Relaxed point defects in La8Si5ON14 (P-1)

Each is one defect in a periodic cell, named by the atoms that it adds and removes. Nearby atoms may have rearranged, and its site needn't be the most stable one. Unless it was free, the lattice is the bulk crystal's, which may come from another functional.

N in place of one La atom (La31N57O4Si20, charge +4), loosely relaxed in r2SCAN:
112
Lattice="-11.497 0.0023 -0.0002 -5.5757 11.394 0.0148 -0.0016 -5.0963 -12.4745" pbc="T T T"
N -8.186 1.87 -12.171
N -5.836 -1.395 -11.983
Si -12.768 2.626 -11.981
Si -6.752 2.879 -12.033
La -9.816 4.269 -12.015
La -15.348 4.472 -11.928
N -11.5 -1.366 -11.849
N -3.021 -1.219 -11.807
N -8.72 -1.284 -11.713
La -3.984 1.058 -11.353
N -12.949 4.233 -11.378
N -7.309 4.33 -11.446
Si -6.557 5.855 -11.167
La -10.215 0.965 -11.093
N -7.384 1.499 -11.089
Si -12.303 5.779 -11.131
N -2.109 -4.311 -10.838
N -13.548 6.914 -10.827
N -12.939 1.452 -10.721
La -4.322 -3.397 -10.563
La -10.071 -3.363 -10.449
La -7.15 -0.898 -9.953
La -12.987 -0.866 -9.902
N -11.126 5.722 -9.854
N -5.409 5.689 -9.864
N -9.815 3.129 -9.649
N -4.081 3.145 -9.617
O -4.395 -0.121 -9.178
O -10.304 -0.146 -9.027
La -13.201 3.117 -8.936
La -7.528 3.239 -8.875
Si -10.321 4.59 -8.862
Si -4.572 4.615 -8.817
N -5.698 -2.488 -8.597
N -11.435 -2.559 -8.376
La -12.822 7.008 -8.377
La -7.087 7.008 -8.364
N -2.933 -2.371 -8.296
N -8.67 -2.34 -8.33
Si -10.137 -1.487 -8.052
Si -4.388 -1.468 -8.142
N -8.986 5.345 -7.954
N -14.782 5.43 -7.863
N -7.177 1.001 -7.543
N -12.994 0.941 -7.414
La -4.67 1.522 -7.384
N -11.183 4.075 -7.412
N -5.462 4.131 -7.359
La -10.429 1.474 -7.21
Si -9.613 4.436 -6.573
La -7.227 -1.358 -6.484
N -4.599 -0.905 -6.521
Si -3.906 4.503 -6.493
La -1.433 -1.363 -6.413
N -10.268 -0.965 -6.426
N -8.505 3.127 -6.379
N -2.842 3.143 -6.228
La -9.83 7.503 -6.185
La -15.74 7.594 -6.124
Si -13.279 1.781 -5.954
Si -7.459 1.785 -6.035
N -12.35 7.287 -5.975
N -6.952 7.237 -5.879
La -12.417 4.759 -5.256
N -11.716 2.218 -5.159
La -6.739 4.759 -5.155
N -5.926 2.184 -5.144
N -9.904 5.234 -5.119
N -4.203 5.361 -5.037
N -8.121 0.929 -4.661
N -2.342 0.89 -4.519
Si -12.542 7.706 -4.339
La -4.324 -0.517 -4.198
Si -6.995 7.696 -4.229
La -9.873 -0.729 -4.073
N -13.715 8.912 -4.099
N -8.658 8.465 -4.027
N -10.882 8.43 -3.939
N -5.81 8.884 -3.928
Si -12.508 1.726 -3.667
Si -6.834 1.698 -3.698
La -3.883 3.227 -3.46
N -9.747 7.91 -3.464
La -9.727 3.267 -3.446
O -12.868 6.375 -3.434
O -6.804 6.382 -3.258
N -12.973 3.201 -2.876
N -7.349 3.156 -2.887
N -11.58 0.648 -2.692
N -5.963 0.616 -2.673
La -4.122 7.024 -2.491
La -6.955 9.981 -1.993
La -12.701 9.624 -1.853
N -3.612 -0.685 -1.716
N -4.401 4.848 -1.662
N -9.194 -0.584 -1.591
N -9.996 4.761 -1.599
Si -4.779 0.518 -1.36
La -12.381 5.405 -1.373
Si -10.478 0.538 -1.33
La -7.222 5.108 -1.278
N -4.104 2.057 -1.065
N -9.865 2.05 -0.966
N -14.067 7.539 -0.649
N -5.488 7.829 -0.587
La -7.452 1.841 -0.514
La -1.603 2.081 -0.488
Si -4.367 3.647 -0.427
Si -10.046 3.621 -0.325
N -11.262 7.624 -0.323
N -5.619 11.348 -0.082
N -11.342 11.365 -0.02

N in place of one La atom (La31N57O4Si20, charge -2), loosely relaxed in r2SCAN:
112
Lattice="-11.497 0.0023 -0.0002 -5.5757 11.394 0.0148 -0.0016 -5.0963 -12.4745" pbc="T T T"
N -11.521 -1.466 -11.963
Si -12.735 2.567 -12.028
Si -7.156 2.695 -11.997
N -8.689 -1.171 -11.859
N -5.786 -1.232 -11.909
N -2.943 -1.059 -11.888
La -15.402 4.407 -11.942
N -12.919 4.195 -11.549
N -7.176 4.278 -11.416
La -4.262 1.099 -11.253
Si -12.209 5.691 -11.169
La -9.961 1.372 -11.123
Si -6.547 5.8 -11.12
N -13.52 6.823 -10.869
N -2.069 -4.318 -10.795
N -12.68 1.513 -10.689
N -7.213 1.551 -10.717
La -4.331 -3.555 -10.563
La -10.085 -3.377 -10.576
La -12.888 -0.809 -10.009
La -7.222 -0.757 -9.963
N -5.371 5.711 -9.802
N -11.217 5.639 -9.748
N -3.975 3.193 -9.609
N -9.799 3.045 -9.335
O -10.088 -0.081 -9.099
O -4.382 -0.067 -9.132
La -13.101 3.16 -8.978
La -7.442 3.243 -8.986
Si -10.282 4.6 -8.77
Si -4.509 4.631 -8.781
N -5.653 -2.493 -8.638
N -11.417 -2.444 -8.596
La -12.842 7.036 -8.393
N -8.645 -2.322 -8.282
La -7.037 7.072 -8.341
N -2.895 -2.311 -8.24
Si -4.379 -1.45 -8.161
Si -10.112 -1.445 -8.117
N -8.982 5.442 -7.865
N -14.743 5.44 -7.814
N -12.886 1.022 -7.472
N -7.198 1.02 -7.432
La -10.351 1.541 -7.259
La -4.664 1.524 -7.293
N -5.387 4.087 -7.335
N -11.149 4.166 -7.27
N -10.336 -0.942 -6.478
N -4.66 -0.904 -6.537
Si -9.588 4.546 -6.458
Si -3.86 4.492 -6.461
La -7.198 -1.316 -6.426
La -1.423 -1.297 -6.407
N -2.795 3.138 -6.235
N -8.522 3.193 -6.163
La -9.898 7.676 -6.114
Si -13.199 1.812 -5.992
N -12.454 7.258 -5.975
La -15.618 7.625 -6.027
Si -7.465 1.821 -5.949
N -6.668 7.226 -5.936
La -12.434 4.791 -5.194
N -5.921 2.208 -5.095
N -11.686 2.261 -5.108
La -6.686 4.804 -5.132
N -4.142 5.295 -4.978
N -9.85 5.377 -4.989
N -2.267 0.813 -4.672
N -8.073 0.874 -4.59
Si -12.692 7.762 -4.336
Si -6.961 7.786 -4.326
N -14.183 8.583 -4.181
N -8.431 8.67 -4.247
La -4.241 -0.696 -4.109
La -9.97 -0.798 -4.049
N -11.397 8.782 -3.858
N -5.656 8.764 -3.813
Si -12.545 1.656 -3.677
Si -6.79 1.668 -3.638
La -9.67 3.094 -3.456
La -3.968 3.131 -3.412
O -12.656 6.372 -3.373
O -7.048 6.413 -3.337
N -13.119 3.084 -2.855
N -7.298 3.125 -2.838
N -11.595 0.639 -2.659
La -9.896 7.015 -2.672
N -5.901 0.619 -2.606
La -4.198 7.086 -2.464
N -3.307 -0.255 -1.838
N -10.106 4.724 -1.763
La -12.588 9.67 -1.802
La -7.104 9.723 -1.814
N -4.4 4.801 -1.732
N -14.823 10.722 -1.585
Si -10.467 0.519 -1.323
Si -4.699 0.541 -1.292
La -12.735 5.152 -1.227
La -7.147 5.203 -1.173
N -9.775 2.033 -0.997
N -4.175 2.106 -0.879
N -14.096 7.393 -0.584
N -11.286 7.419 -0.621
N -8.617 7.472 -0.621
La -7.343 1.914 -0.467
La -1.698 1.877 -0.543
N -5.766 7.544 -0.536
N -9.988 8.275 -0.464
Si -10.057 3.661 -0.404
Si -4.348 3.727 -0.375
N -11.473 0 -0.009
N -5.705 0.005 -0.007

N in place of one La atom (La31N57O4Si20, charge -4), loosely relaxed in r2SCAN:
112
Lattice="-11.497 0.0023 -0.0002 -5.5757 11.394 0.0148 -0.0016 -5.0963 -12.4745" pbc="T T T"
La -9.741 4.234 -12.228
Si -7.007 2.685 -12.098
N -11.475 -1.383 -11.99
Si -12.797 2.568 -11.963
La -15.437 4.41 -11.979
N -5.776 -1.411 -11.903
N -8.657 -1.196 -11.919
N -2.946 -1.142 -11.937
N -12.949 4.216 -11.43
N -7.284 4.276 -11.44
La -9.89 1.064 -11.293
La -4.191 1.123 -11.271
Si -12.268 5.753 -11.172
Si -6.606 5.81 -11.141
N -13.49 6.922 -10.861
N -2.197 -4.371 -10.85
N -7.056 1.501 -10.843
La -4.346 -3.333 -10.551
N -13.056 1.502 -10.639
La -10.092 -3.38 -10.535
La -12.914 -0.811 -10.019
La -7.174 -0.77 -9.954
N -11.098 5.701 -9.871
N -5.454 5.724 -9.816
N -9.817 3.086 -9.694
N -4.073 3.208 -9.63
O -4.439 -0.064 -9.196
O -10.132 -0.125 -9.132
La -13.2 3.168 -8.965
La -7.437 3.157 -9.027
Si -10.247 4.565 -8.896
Si -4.569 4.654 -8.806
N -11.452 -2.48 -8.641
N -5.737 -2.378 -8.618
N -2.905 -2.243 -8.5
La -12.759 7.039 -8.359
N -8.676 -2.372 -8.322
La -7.193 7.065 -8.326
Si -4.371 -1.441 -8.17
Si -10.14 -1.497 -8.128
N -8.873 5.227 -7.996
N -14.757 5.438 -7.89
N -7.151 0.917 -7.503
N -12.944 0.975 -7.457
N -11.131 4.123 -7.417
N -5.406 4.114 -7.352
La -10.434 1.461 -7.316
La -4.644 1.524 -7.345
N -4.522 -0.789 -6.595
Si -9.572 4.473 -6.563
La -1.598 -1.396 -6.462
N -10.405 -0.953 -6.511
Si -3.85 4.505 -6.505
La -6.926 -1.433 -6.441
N -8.549 3.056 -6.338
N -14.263 3.164 -6.309
Si -7.469 1.737 -6.034
Si -13.232 1.801 -5.993
N -12.83 7.204 -5.981
N -6.56 7.21 -5.993
La -15.552 7.627 -6.03
N -11.688 2.227 -5.159
N -5.942 2.215 -5.191
La -12.347 4.802 -5.25
La -6.708 4.777 -5.247
N -9.844 5.115 -5.012
N -4.139 5.255 -4.998
N -8.047 0.835 -4.631
N -2.349 0.93 -4.608
Si -12.761 7.709 -4.367
Si -6.835 7.764 -4.391
N -8.15 8.816 -4.183
La -9.962 -0.792 -4.119
La -4.171 -0.818 -4.124
N -11.459 8.825 -4.086
N -14.188 8.559 -4.002
N -5.475 8.642 -3.841
Si -12.552 1.715 -3.694
Si -6.759 1.669 -3.719
La -9.651 3.067 -3.532
La -3.963 3.15 -3.488
O -12.488 6.391 -3.37
O -7.042 6.379 -3.417
La -9.726 6.946 -3.031
N -7.293 3.119 -2.912
N -13.078 3.159 -2.883
N -10.772 8.971 -2.775
N -11.637 0.654 -2.697
N -5.826 0.663 -2.71
La -4.155 7.077 -2.473
La -6.95 9.67 -1.99
La -12.792 9.53 -1.932
N -10.034 4.749 -1.782
N -4.494 4.803 -1.721
N -9.354 -0.658 -1.64
N -3.331 -0.434 -1.56
Si -4.724 0.54 -1.37
Si -10.532 0.535 -1.346
La -12.65 5.229 -1.223
La -7.105 5.192 -1.217
N -9.798 2.027 -1.038
N -4.161 2.099 -1.018
N -8.326 7.506 -0.722
La -1.742 1.881 -0.556
N -14.101 7.477 -0.625
La -7.36 1.9 -0.53
Si -10.032 3.637 -0.466
N -5.523 7.772 -0.504
Si -4.363 3.692 -0.421
N -11.322 7.386 -0.284
N -11.331 11.331 -0.083
N -0.016 0.033 -0.003

N in place of one La atom (La31N57O4Si20, charge -6), loosely relaxed in r2SCAN:
112
Lattice="-11.497 0.0023 -0.0002 -5.5757 11.394 0.0148 -0.0016 -5.0963 -12.4745" pbc="T T T"
N -5.612 -4.942 -12.409
La -9.778 4.24 -12.289
Si -6.986 2.686 -12.056
N -11.462 -1.388 -11.961
Si -12.776 2.507 -12.009
La -15.299 4.462 -12.017
N -5.771 -1.404 -11.902
N -8.643 -1.216 -11.9
N -2.947 -1.126 -11.919
N -12.737 4.187 -11.596
N -7.32 4.274 -11.426
La -9.882 1.032 -11.264
La -4.195 1.182 -11.256
Si -12.214 5.746 -11.18
Si -6.602 5.792 -11.151
N -13.553 6.791 -10.896
N -2.16 -4.354 -10.846
N -6.955 1.521 -10.78
La -4.341 -3.33 -10.585
N -13.092 1.528 -10.618
La -10.118 -3.396 -10.545
La -12.914 -0.807 -10.008
La -7.134 -0.76 -9.954
N -11.141 5.66 -9.807
N -5.465 5.714 -9.819
N -4.021 3.227 -9.662
N -9.839 3.027 -9.631
O -4.431 -0.072 -9.194
O -10.17 -0.139 -9.124
La -13.17 3.169 -8.975
La -7.44 3.153 -8.989
Si -10.253 4.528 -8.867
Si -4.568 4.64 -8.83
N -11.459 -2.505 -8.633
N -5.703 -2.397 -8.641
N -2.876 -2.242 -8.491
N -8.696 -2.402 -8.418
La -12.799 7.017 -8.379
La -7.191 7.063 -8.327
Si -4.346 -1.45 -8.169
Si -10.144 -1.521 -8.144
N -8.872 5.202 -7.987
N -14.786 5.43 -7.904
N -7.12 0.946 -7.488
N -12.948 0.969 -7.472
N -11.121 4.091 -7.381
N -5.408 4.078 -7.376
La -10.418 1.451 -7.312
La -4.62 1.491 -7.325
N -4.437 -0.791 -6.591
La -6.946 -1.448 -6.489
N -10.35 -0.982 -6.522
Si -9.565 4.456 -6.54
Si -3.859 4.489 -6.52
La -1.67 -1.393 -6.417
N -8.528 3.046 -6.324
N -14.258 3.161 -6.312
Si -7.448 1.735 -6.007
Si -13.232 1.788 -6.004
N -12.989 7.027 -6.037
N -6.639 7.217 -5.965
La -15.584 7.597 -6.043
N -11.686 2.176 -5.166
N -5.927 2.208 -5.152
La -12.314 4.798 -5.206
La -6.722 4.786 -5.226
N -9.839 5.078 -4.991
N -4.198 5.223 -5.014
N -8.04 0.841 -4.603
N -2.356 0.883 -4.637
Si -12.81 7.738 -4.503
N -11.693 9.007 -4.478
Si -6.9 7.759 -4.35
La -9.979 -0.799 -4.136
N -14.292 8.472 -4.062
N -8.25 8.746 -4.082
La -4.256 -0.928 -4.027
N -5.571 8.722 -3.858
Si -12.562 1.677 -3.71
Si -6.756 1.665 -3.684
La -9.649 3.088 -3.518
La -3.964 3.154 -3.484
O -6.962 6.37 -3.378
O -12.407 6.514 -3.394
N -13.073 3.142 -2.921
N -7.289 3.114 -2.884
N -11.624 0.653 -2.7
La -9.873 7.106 -2.746
N -5.851 0.652 -2.64
La -4.203 7.121 -2.467
La -12.678 9.554 -2.133
N -10.501 9.163 -1.973
La -6.978 9.702 -1.95
N -10.015 4.715 -1.776
N -9.331 -0.653 -1.664
N -4.482 4.861 -1.709
N -3.169 -0.198 -1.529
Si -10.522 0.521 -1.352
Si -4.67 0.601 -1.337
La -12.671 5.196 -1.229
La -7.124 5.193 -1.229
N -4.156 2.195 -1.09
N -9.805 2.011 -1.006
La -1.757 1.861 -0.588
N -8.302 7.396 -0.643
N -14.121 7.47 -0.617
La -7.354 1.895 -0.518
N -5.516 7.837 -0.483
Si -10.029 3.628 -0.447
Si -4.358 3.741 -0.42
N -11.36 7.049 -0.3
N -0.012 -0.01 -0.023

N in place of one La atom (La31N57O4Si20, charge +1, atomic moments summing to 0.7 μB), loosely relaxed in r2SCAN:
112
Lattice="-11.497 0.0023 -0.0002 -5.5757 11.394 0.0148 -0.0016 -5.0963 -12.4745" pbc="T T T"
N -5.709 -5.091 -12.463
Si -12.753 2.63 -12.035
N -11.51 -1.426 -11.927
N -5.784 -1.302 -11.925
N -2.934 -1.061 -11.903
Si -6.976 2.768 -11.91
La -15.363 4.483 -11.909
N -8.695 -1.221 -11.787
N -12.94 4.208 -11.521
La -4.196 1.083 -11.29
N -7.155 4.301 -11.321
Si -12.221 5.7 -11.163
Si -6.509 5.838 -11.094
La -9.986 1.099 -10.947
N -7.337 1.511 -10.862
N -13.545 6.817 -10.871
N -2.024 -4.282 -10.777
N -12.554 1.475 -10.828
La -4.312 -3.625 -10.552
La -10.076 -3.345 -10.523
La -12.915 -0.876 -9.978
La -7.15 -0.835 -9.962
N -5.317 5.727 -9.805
N -11.237 5.626 -9.743
N -3.964 3.164 -9.633
N -9.862 2.999 -9.338
O -4.385 -0.083 -9.187
O -10.148 -0.094 -9.028
La -13.091 3.137 -8.957
La -7.515 3.228 -8.934
Si -10.311 4.574 -8.774
Si -4.497 4.607 -8.79
N -11.434 -2.455 -8.555
N -5.648 -2.518 -8.636
La -12.876 7.02 -8.395
N -8.649 -2.321 -8.319
La -7.01 7.039 -8.315
N -2.902 -2.329 -8.241
Si -4.378 -1.449 -8.189
Si -10.119 -1.477 -8.074
N -8.987 5.409 -7.893
N -14.716 5.387 -7.818
N -12.897 1.007 -7.468
N -7.214 1.037 -7.442
La -4.664 1.518 -7.307
N -5.396 4.082 -7.349
N -11.163 4.168 -7.259
La -10.366 1.525 -7.177
N -4.672 -0.895 -6.572
Si -9.595 4.547 -6.464
Si -3.867 4.469 -6.464
La -7.216 -1.307 -6.435
La -1.434 -1.325 -6.406
N -10.303 -0.977 -6.441
N -2.813 3.112 -6.228
N -8.528 3.204 -6.156
La -9.949 7.715 -6.233
Si -13.218 1.794 -5.982
N -12.534 7.26 -5.978
La -15.598 7.602 -6.003
Si -7.467 1.83 -5.945
N -6.617 7.169 -5.918
La -12.481 4.784 -5.211
N -5.927 2.208 -5.091
N -11.689 2.25 -5.102
La -6.677 4.801 -5.116
N -4.125 5.276 -4.972
N -9.852 5.386 -4.989
N -2.286 0.833 -4.634
N -8.099 0.901 -4.578
N -8.445 8.659 -4.364
Si -12.689 7.762 -4.334
Si -6.975 7.776 -4.338
La -9.999 -0.785 -4.062
La -4.243 -0.706 -4.127
N -14.17 8.58 -4.071
N -11.379 8.788 -3.926
N -5.673 8.75 -3.802
Si -12.547 1.675 -3.667
Si -6.798 1.684 -3.632
La -9.665 3.106 -3.447
La -3.953 3.118 -3.425
O -12.525 6.379 -3.355
O -7.162 6.443 -3.29
La -9.889 6.892 -2.981
N -13.083 3.121 -2.843
N -7.306 3.146 -2.825
N -11.626 0.634 -2.648
N -5.919 0.626 -2.603
La -4.191 7.089 -2.495
La -12.695 9.765 -1.946
La -7.051 9.807 -1.864
N -3.392 -0.405 -1.813
N -4.406 4.807 -1.704
N -9.242 -0.599 -1.605
N -10.023 4.884 -1.635
Si -4.712 0.51 -1.288
Si -10.481 0.563 -1.327
La -12.802 5.119 -1.231
N -9.823 2.104 -1.06
La -7.084 5.161 -1.145
N -4.122 2.071 -0.916
N -14.007 7.412 -0.667
N -11.126 7.798 -0.693
N -8.786 7.877 -0.723
N -5.739 7.615 -0.559
La -7.383 1.876 -0.464
La -1.665 1.895 -0.519
Si -10.049 3.689 -0.372
Si -4.34 3.681 -0.382
N -9.938 8.049 -0.256
N -11.465 0.008 -0.012

N in place of one La atom (La31N57O4Si20, charge +3, atomic moments summing to 0.7 μB), loosely relaxed in r2SCAN:
112
Lattice="-11.497 0.0023 -0.0002 -5.5757 11.394 0.0148 -0.0016 -5.0963 -12.4745" pbc="T T T"
N -8.166 1.869 -12.179
N -5.856 -1.455 -11.982
Si -12.767 2.617 -11.978
Si -6.754 2.882 -12.01
La -9.814 4.255 -12.008
N -11.511 -1.367 -11.873
La -15.348 4.471 -11.921
N -3.044 -1.236 -11.796
N -8.727 -1.289 -11.706
La -3.979 1.051 -11.368
N -12.947 4.225 -11.373
N -7.318 4.347 -11.45
Si -6.555 5.861 -11.166
La -10.176 0.965 -11.101
Si -12.305 5.773 -11.132
N -7.382 1.539 -11.025
N -2.099 -4.3 -10.835
N -13.553 6.904 -10.828
N -12.962 1.452 -10.711
La -4.315 -3.391 -10.564
La -10.074 -3.349 -10.47
La -7.14 -0.887 -9.985
La -12.985 -0.883 -9.932
N -5.404 5.696 -9.862
N -11.132 5.723 -9.849
N -9.822 3.13 -9.644
N -4.077 3.158 -9.606
O -4.4 -0.115 -9.179
O -10.322 -0.148 -9.03
La -13.205 3.117 -8.943
La -7.527 3.237 -8.884
Si -10.324 4.591 -8.859
Si -4.571 4.627 -8.809
N -5.698 -2.485 -8.592
N -11.435 -2.567 -8.369
La -12.826 7.011 -8.377
La -7.093 7.01 -8.374
N -2.931 -2.363 -8.286
N -8.673 -2.337 -8.339
Si -10.141 -1.488 -8.057
Si -4.388 -1.461 -8.146
N -8.991 5.35 -7.952
N -14.79 5.449 -7.845
N -7.167 1.001 -7.543
N -12.997 0.945 -7.414
La -4.67 1.532 -7.387
N -11.183 4.075 -7.407
N -5.462 4.139 -7.353
La -10.432 1.48 -7.213
Si -9.61 4.437 -6.571
La -7.241 -1.355 -6.497
N -4.602 -0.897 -6.525
Si -3.908 4.507 -6.483
La -1.441 -1.352 -6.424
N -10.275 -0.959 -6.434
N -8.506 3.124 -6.379
N -2.841 3.147 -6.23
La -9.831 7.502 -6.201
La -15.731 7.612 -6.097
Si -13.283 1.784 -5.954
Si -7.458 1.783 -6.037
N -12.344 7.284 -5.981
N -6.935 7.237 -5.877
La -12.412 4.75 -5.261
N -11.718 2.213 -5.161
N -5.925 2.185 -5.147
La -6.74 4.749 -5.148
N -9.902 5.239 -5.121
N -4.208 5.365 -5.028
N -8.108 0.906 -4.673
N -2.344 0.889 -4.523
Si -12.542 7.71 -4.348
La -4.321 -0.518 -4.201
Si -6.994 7.7 -4.228
La -9.877 -0.735 -4.084
N -13.71 8.916 -4.104
N -10.881 8.431 -3.951
N -8.659 8.463 -4.04
N -5.812 8.884 -3.916
Si -12.509 1.722 -3.668
Si -6.832 1.691 -3.703
N -9.746 7.908 -3.471
La -9.724 3.249 -3.428
La -3.885 3.233 -3.444
O -12.855 6.376 -3.445
O -6.823 6.386 -3.253
N -7.344 3.148 -2.897
N -12.972 3.198 -2.883
N -11.581 0.642 -2.694
N -5.962 0.604 -2.678
La -4.13 7.029 -2.479
La -6.944 9.971 -1.971
La -12.711 9.62 -1.853
N -3.613 -0.697 -1.717
N -9.204 -0.598 -1.601
N -9.976 4.746 -1.609
N -4.419 4.854 -1.646
Si -4.774 0.515 -1.363
La -12.325 5.422 -1.383
Si -10.477 0.536 -1.33
La -7.267 5.114 -1.274
N -4.096 2.057 -1.091
N -9.858 2.04 -0.961
N -14.059 7.543 -0.656
N -5.478 7.845 -0.557
La -7.432 1.856 -0.513
La -1.596 2.099 -0.482
Si -4.389 3.636 -0.419
Si -10.047 3.618 -0.328
N -11.261 7.593 -0.307
N -5.618 11.344 -0.084
N -11.335 11.36 -0.018

N in place of one La atom (La31N57O4Si20, charge -1, atomic moments summing to 0.7 μB), loosely relaxed in r2SCAN:
112
Lattice="-11.497 0.0023 -0.0002 -5.5757 11.394 0.0148 -0.0016 -5.0963 -12.4745" pbc="T T T"
N -5.717 -5.075 -12.472
Si -12.678 2.616 -12.064
N -11.519 -1.452 -11.961
Si -7.164 2.725 -12.009
N -5.787 -1.257 -11.921
N -2.94 -1.054 -11.896
La -15.395 4.427 -11.922
N -8.699 -1.191 -11.842
N -12.941 4.21 -11.533
N -7.141 4.278 -11.37
La -4.247 1.092 -11.282
Si -12.218 5.698 -11.165
La -9.965 1.225 -11.059
Si -6.531 5.811 -11.107
N -13.526 6.833 -10.865
N -2.056 -4.31 -10.79
N -12.608 1.504 -10.769
N -7.296 1.531 -10.786
La -4.326 -3.588 -10.563
La -10.08 -3.371 -10.558
La -12.901 -0.825 -10.001
La -7.195 -0.778 -9.971
N -5.343 5.724 -9.802
N -11.226 5.627 -9.743
N -3.971 3.18 -9.615
N -9.825 3.008 -9.302
O -4.391 -0.069 -9.163
O -10.113 -0.092 -9.073
La -13.091 3.151 -8.994
La -7.473 3.226 -8.987
Si -10.293 4.584 -8.765
Si -4.502 4.623 -8.783
N -5.65 -2.504 -8.643
N -11.428 -2.443 -8.586
La -12.854 7.023 -8.388
N -8.645 -2.32 -8.302
La -7.028 7.059 -8.335
N -2.899 -2.312 -8.24
Si -4.382 -1.445 -8.179
Si -10.116 -1.461 -8.102
N -8.984 5.43 -7.872
N -14.731 5.421 -7.811
N -12.892 1.022 -7.478
N -7.21 1.027 -7.437
La -4.667 1.525 -7.299
N -5.389 4.085 -7.341
N -11.157 4.177 -7.257
La -10.35 1.544 -7.234
N -4.672 -0.896 -6.558
N -10.323 -0.964 -6.464
Si -3.863 4.483 -6.46
Si -9.59 4.552 -6.454
La -7.211 -1.31 -6.434
La -1.432 -1.303 -6.406
N -2.808 3.127 -6.222
La -9.916 7.7 -6.161
N -8.527 3.201 -6.143
Si -13.206 1.808 -5.992
N -12.487 7.27 -5.972
La -15.606 7.608 -6.014
Si -7.468 1.826 -5.948
N -6.646 7.2 -5.93
La -12.452 4.789 -5.204
N -5.923 2.207 -5.097
N -11.69 2.26 -5.106
La -6.687 4.805 -5.13
N -4.136 5.29 -4.973
N -9.849 5.388 -4.981
N -2.27 0.815 -4.663
N -8.081 0.883 -4.585
Si -12.68 7.765 -4.328
Si -6.973 7.781 -4.335
N -8.439 8.671 -4.307
La -9.983 -0.793 -4.059
La -4.245 -0.697 -4.124
N -14.173 8.577 -4.121
N -11.38 8.784 -3.871
N -5.662 8.75 -3.815
Si -12.549 1.662 -3.674
Si -6.791 1.678 -3.637
La -9.663 3.084 -3.463
La -3.961 3.138 -3.423
O -12.564 6.374 -3.36
O -7.129 6.427 -3.32
N -13.11 3.094 -2.848
N -7.291 3.14 -2.836
La -9.893 6.935 -2.8
N -11.612 0.634 -2.655
N -5.913 0.623 -2.604
La -4.192 7.094 -2.458
La -12.651 9.711 -1.865
N -3.351 -0.328 -1.831
La -7.077 9.754 -1.838
N -10.085 4.75 -1.746
N -4.397 4.806 -1.721
N -14.838 10.729 -1.59
Si -10.476 0.526 -1.325
Si -4.71 0.528 -1.292
La -12.772 5.141 -1.222
La -7.123 5.191 -1.157
N -9.787 2.043 -1.023
N -4.152 2.091 -0.896
N -14.013 7.41 -0.646
N -5.793 7.55 -0.563
N -11.145 7.607 -0.624
N -8.699 7.634 -0.629
La -7.356 1.907 -0.472
La -1.686 1.877 -0.534
Si -10.058 3.656 -0.407
Si -4.344 3.709 -0.38
N -9.91 8.249 -0.153
N -11.473 0.002 -0.008

N in place of one La atom (La31N57O4Si20, charge -3, atomic moments summing to 0.7 μB), loosely relaxed in r2SCAN:
112
Lattice="-11.497 0.0023 -0.0002 -5.5757 11.394 0.0148 -0.0016 -5.0963 -12.4745" pbc="T T T"
N -11.502 -5.054 -12.458
Si -6.995 2.653 -12.091
La -9.668 4.33 -12.079
N -11.494 -1.41 -11.988
Si -12.749 2.597 -11.993
N -5.76 -1.415 -11.931
N -8.664 -1.19 -11.917
N -2.933 -1.157 -11.941
La -15.477 4.378 -11.949
N -12.98 4.239 -11.442
N -7.227 4.249 -11.441
La -9.927 1.092 -11.31
La -4.188 1.099 -11.284
Si -12.275 5.762 -11.147
Si -6.594 5.798 -11.135
N -2.236 -4.431 -10.867
N -7.039 1.488 -10.827
N -13.481 6.941 -10.837
N -12.889 1.499 -10.683
La -10.079 -3.394 -10.51
La -4.346 -3.319 -10.542
La -12.88 -0.803 -10.008
La -7.179 -0.771 -9.98
N -11.099 5.677 -9.857
N -5.455 5.72 -9.807
N -9.79 3.097 -9.674
N -4.048 3.194 -9.633
O -4.417 -0.064 -9.221
O -10.15 -0.119 -9.145
La -7.422 3.134 -8.998
La -13.174 3.16 -8.976
Si -10.237 4.564 -8.86
Si -4.562 4.642 -8.81
N -11.451 -2.484 -8.606
N -5.73 -2.361 -8.606
N -2.894 -2.246 -8.52
N -8.676 -2.366 -8.36
La -12.762 7.036 -8.355
La -7.208 7.062 -8.321
Si -4.35 -1.43 -8.179
Si -10.132 -1.486 -8.136
N -8.869 5.232 -7.968
N -14.759 5.428 -7.907
N -7.151 0.931 -7.489
N -12.944 0.978 -7.458
La -4.631 1.529 -7.368
N -11.122 4.119 -7.39
N -5.402 4.103 -7.356
La -10.411 1.466 -7.308
N -4.456 -0.753 -6.615
La -6.975 -1.391 -6.523
La -1.598 -1.393 -6.476
N -10.356 -0.947 -6.512
Si -9.562 4.484 -6.527
Si -3.846 4.508 -6.51
N -8.532 3.069 -6.318
N -14.261 3.166 -6.294
La -15.594 7.63 -6.062
Si -7.457 1.75 -6.013
Si -13.228 1.798 -5.988
N -13.016 7.098 -6.007
N -6.623 7.234 -5.977
N -5.927 2.203 -5.165
La -12.333 4.78 -5.231
La -6.709 4.789 -5.232
N -11.678 2.199 -5.149
N -9.833 5.109 -4.968
N -4.168 5.257 -5.006
N -8.06 0.859 -4.615
N -2.35 0.931 -4.595
Si -12.827 7.677 -4.442
Si -6.875 7.771 -4.363
N -11.489 8.835 -4.442
La -4.186 -0.78 -4.172
La -9.955 -0.782 -4.116
N -8.199 8.807 -4.073
N -14.119 8.627 -3.923
N -5.489 8.654 -3.863
Si -12.543 1.706 -3.682
Si -6.764 1.667 -3.698
La -9.64 3.074 -3.53
La -3.948 3.16 -3.51
O -12.433 6.423 -3.41
O -7.035 6.381 -3.39
N -11.071 8.884 -3.147
N -7.279 3.119 -2.883
N -13.054 3.163 -2.876
La -9.742 6.928 -2.827
N -11.643 0.639 -2.676
N -5.868 0.614 -2.69
La -4.152 7.095 -2.48
La -6.972 9.665 -1.991
La -12.794 9.626 -1.781
N -10.07 4.765 -1.745
N -4.437 4.807 -1.726
N -3.408 -0.52 -1.589
N -14.923 10.724 -1.602
Si -4.738 0.526 -1.369
Si -10.527 0.528 -1.333
La -12.69 5.21 -1.242
La -7.058 5.179 -1.227
N -9.798 2.028 -1.045
N -4.138 2.078 -1.046
N -8.333 7.495 -0.694
N -14.083 7.466 -0.611
La -7.369 1.91 -0.521
La -1.715 1.884 -0.547
Si -10.044 3.629 -0.45
N -5.518 7.721 -0.511
Si -4.34 3.673 -0.442
N -11.271 7.555 -0.376
N -11.331 11.343 -0.053
